Relaxed structures: R-3c Cr2O3(10-11) on R-3c Al2O3(01-12)

2 cells of Cr2O3(10-11) on 2 of Al2O3(01-12), with [1-210] along [01-1-1]; the film is strained by +3.5% and −0.2% in the plane and −0.7% along its normal. The learned potential PET-MAD placed the film on the substrate, for up to three pairs of terminations. DFT then relaxed up to 6 Å on each side of the interface, with the rest of the substrate held and the rest of the film rigid, and the same atoms of each slab alone.

The interface (40 Al, 36 Cr and 114 O atoms), relaxed in r2SCAN+rVV10:
190
Lattice="0 5.1145 0 -9.4981 0 0 0 0 50.4" pbc="T T F"
O -6.357 1.017 7.512
O -1.608 1.017 7.512
O -5.515 3.575 7.514
O -0.766 3.575 7.514
Al -4.884 0.123 7.921
Al -0.135 0.123 7.921
Al -6.988 2.68 7.921
Al -2.239 2.68 7.921
O -8.568 1.597 8.427
O -3.819 1.597 8.427
O -8.053 4.154 8.427
O -3.304 4.154 8.427
Al -7.141 0.474 9.202
Al -2.392 0.474 9.202
Al -9.48 3.032 9.203
Al -4.731 3.032 9.203
O -6.388 2.291 9.651
O -1.639 2.291 9.651
O -5.484 4.849 9.652
O -0.735 4.849 9.652
O -7.86 0.562 10.928
O -3.111 0.562 10.928
O -8.762 3.118 10.929
O -4.013 3.118 10.929
Al -7.122 2.348 11.314
Al -2.373 2.348 11.314
Al -4.75 4.905 11.315
Al -0.001 4.905 11.315
O -5.669 1.233 12.022
O -0.92 1.233 12.022
O -6.203 3.791 12.022
O -1.454 3.791 12.022
Al -7.124 0.119 12.73
Al -2.375 0.119 12.73
Al -4.749 2.676 12.73
Al 0 2.676 12.73
O -7.851 1.909 13.085
O -3.102 1.909 13.085
O -8.771 4.466 13.085
O -4.022 4.466 13.085
O -6.396 0.206 14.431
O -1.647 0.206 14.431
O -5.476 2.763 14.431
O -0.727 2.763 14.431
Al -7.124 1.996 14.786
Al -2.375 1.996 14.786
Al -4.749 4.553 14.786
Al 0 4.553 14.786
O -8.578 0.881 15.494
O -3.829 0.881 15.494
O -8.044 3.438 15.494
O -3.295 3.438 15.494
Al -4.749 2.323 16.202
Al 0 2.323 16.202
Al -7.124 4.881 16.202
Al -2.375 4.881 16.202
O -6.396 1.556 16.557
O -1.647 1.556 16.557
O -5.476 4.114 16.557
O -0.727 4.114 16.557
O -8.771 2.411 17.902
O -4.022 2.411 17.902
O -7.851 4.968 17.902
O -3.102 4.968 17.902
Al -7.124 1.643 18.258
Al -2.375 1.643 18.258
Al -4.749 4.201 18.258
Al 0 4.201 18.258
O -0.92 0.524 18.947
O -5.668 0.53 18.97
O -6.204 3.09 18.964
O -1.452 3.082 18.958
Al -2.378 4.524 19.645
Al -9.496 1.957 19.675
Al -4.753 1.977 19.682
Al -7.119 4.527 19.691
O -7.84 1.204 20.038
O -3.115 1.199 20.041
O -4.021 3.769 20.036
O -8.753 3.742 20.065
O -0.719 1.991 21.342
O -1.644 4.614 21.311
O -5.467 2.088 21.376
O -6.39 4.62 21.402
Al -7.085 1.308 21.725
Al -2.376 1.277 21.725
Al -4.781 3.822 21.74
Al -9.467 3.824 21.776
O -3.325 2.718 22.444
O -8.571 0.191 22.467
O -3.842 0.101 22.561
O -7.978 2.705 22.59
Al -2.279 4.122 22.965
Al -0.112 1.624 23.224
Al -4.657 1.661 23.332
Al -7.127 4.365 23.263
O -0.792 3.31 23.351
O -1.695 0.718 23.529
O -6.315 0.861 23.483
O -5.622 3.303 23.727
Cr -7.193 2.226 24.558
O -8.902 1.457 24.886
O -3.793 1.862 24.919
O -7.835 4.038 24.912
Cr -2.489 0.602 25.427
O -1.241 4.158 25.819
Cr -9.075 5.001 25.875
O -6.258 1.665 26.087
Cr -4.85 2.974 26.16
O -3.805 4.774 26.488
O -1.607 1.356 26.926
O -6.207 3.922 27.165
Cr -0.839 3.051 27.302
Cr -5.434 0.48 27.39
O -4.181 2.051 27.733
O -8.877 4.41 27.697
Cr -2.919 0.497 28.106
Cr -7.517 3.028 28.171
O -2.031 3.848 28.528
O -6.791 1.233 28.57
O -9.278 2.175 28.872
O -4.502 4.818 29.027
Cr -8.468 0.426 29.316
Cr -3.708 3.027 29.344
O -2.437 1.479 29.745
O -7.222 4.009 29.778
Cr -1.123 3.005 30.113
Cr -5.884 0.474 30.156
O -5.062 2.267 30.544
O -0.313 4.824 30.544
O -7.561 1.204 30.965
O -2.812 3.761 30.965
Cr -2.074 0.355 31.373
Cr -6.823 2.912 31.373
O -0.679 2.037 31.747
O -5.428 4.594 31.747
Cr -8.867 0.546 32.186
Cr -4.119 3.103 32.186
O -3.32 1.236 32.568
O -8.069 3.793 32.568
O -5.832 2.237 33.001
O -1.083 4.794 33.001
Cr -5.033 0.366 33.382
Cr -0.284 2.924 33.382
O -8.475 1.433 33.82
O -3.725 3.99 33.82
Cr -2.329 0.557 34.196
Cr -7.078 3.114 34.196
O -1.593 2.267 34.601
O -6.342 4.824 34.601
O -4.092 1.204 35.023
O -8.841 3.761 35.023
Cr -8.103 0.355 35.43
Cr -3.354 2.912 35.43
O -6.708 2.037 35.804
O -1.959 4.594 35.804
Cr -5.398 0.546 36.243
Cr -0.649 3.103 36.243
O -9.349 1.236 36.625
O -4.6 3.793 36.625
O -2.363 2.237 37.058
O -7.112 4.794 37.058
Cr -1.564 0.366 37.439
Cr -6.313 2.924 37.439
O -4.966 1.479 37.805
O -0.217 4.036 37.805
Cr -8.334 0.45 38.334
Cr -3.585 3.007 38.334
O -7.61 2.199 38.682
O -2.861 4.756 38.682
O -0.562 1.191 39.157
O -5.311 3.748 39.157
Cr -4.585 0.432 39.303
Cr -9.334 2.989 39.303
O -3.226 1.866 39.891
O -7.975 4.424 39.891
Cr -1.821 0.392 40.495
O -5.751 1.228 40.535
Cr -6.569 2.949 40.495
O -1.002 3.786 40.535
O -8.159 1.992 41.399
O -3.41 4.55 41.399
Cr -7.925 0.128 41.633
Cr -3.176 2.686 41.633
O -1.565 1.696 41.993
O -6.314 4.253 41.993
Cr -4.93 0.378 42.08
Cr -0.181 2.935 42.08
O -4.341 1.909 42.799
O -9.09 4.466 42.799

The strained slab of R-3c Cr2O3(10-11) alone (36 Cr and 54 O atoms), relaxed in r2SCAN+rVV10:
90
Lattice="0 5.1145 0 -9.4981 0 0 0 0 32" pbc="T T F"
O -3.282 2.29 7.203
O -8.031 4.847 7.203
Cr -2.472 0.798 7.732
Cr -7.221 3.355 7.732
O -5.886 1.829 7.957
O -1.137 4.386 7.957
Cr -9.259 0.524 8.334
Cr -4.51 3.081 8.334
O -8.518 2.393 8.684
O -3.769 4.95 8.684
O -1.474 1.486 9.185
O -6.223 4.043 9.185
Cr -5.441 0.71 9.473
Cr -0.692 3.267 9.473
O -4.159 2.189 9.967
O -8.908 4.747 9.967
Cr -2.889 0.657 10.351
Cr -7.638 3.215 10.351
O -6.784 1.463 10.703
O -2.035 4.02 10.703
O -9.284 2.44 11.172
O -4.535 4.997 11.172
Cr -8.449 0.679 11.554
Cr -3.7 3.237 11.554
O -2.442 1.69 11.963
O -7.191 4.247 11.963
Cr -5.881 0.694 12.33
Cr -1.132 3.251 12.33
O -5.055 2.505 12.745
O -0.306 5.062 12.745
O -7.554 1.442 13.166
O -2.805 4 13.166
Cr -2.067 0.593 13.574
Cr -6.816 3.15 13.574
O -0.672 2.275 13.948
O -5.421 4.832 13.948
Cr -8.86 0.784 14.387
Cr -4.111 3.341 14.387
O -3.312 1.474 14.768
O -8.061 4.031 14.768
O -5.825 2.475 15.202
O -1.076 5.032 15.202
Cr -5.026 0.604 15.582
Cr -0.277 3.162 15.582
O -8.467 1.671 16.021
O -3.718 4.228 16.021
Cr -2.321 0.795 16.397
Cr -7.071 3.353 16.397
O -1.586 2.505 16.802
O -6.335 5.062 16.802
O -4.085 1.442 17.223
O -8.834 4 17.223
Cr -8.096 0.593 17.631
Cr -3.347 3.15 17.631
O -6.701 2.275 18.005
O -1.952 4.832 18.005
Cr -5.391 0.784 18.444
Cr -0.642 3.341 18.444
O -9.341 1.474 18.826
O -4.592 4.031 18.826
O -2.356 2.475 19.259
O -7.105 5.032 19.259
Cr -1.557 0.604 19.64
Cr -6.306 3.162 19.64
O -4.959 1.717 20.006
O -0.21 4.274 20.006
Cr -8.326 0.688 20.535
Cr -3.578 3.245 20.535
O -7.602 2.437 20.882
O -2.853 4.994 20.882
O -0.555 1.429 21.358
O -5.304 3.986 21.358
Cr -4.578 0.67 21.504
Cr -9.327 3.227 21.504
O -3.219 2.104 22.092
O -7.968 4.662 22.092
Cr -1.813 0.63 22.696
O -5.744 1.467 22.735
Cr -6.562 3.188 22.696
O -0.995 4.024 22.735
O -8.152 2.23 23.6
O -3.403 4.788 23.6
Cr -7.918 0.366 23.834
Cr -3.169 2.924 23.834
O -1.558 1.934 24.193
O -6.307 4.491 24.193
Cr -4.923 0.616 24.281
Cr -0.174 3.174 24.281
O -4.334 2.147 24.999
O -9.083 4.704 24.999
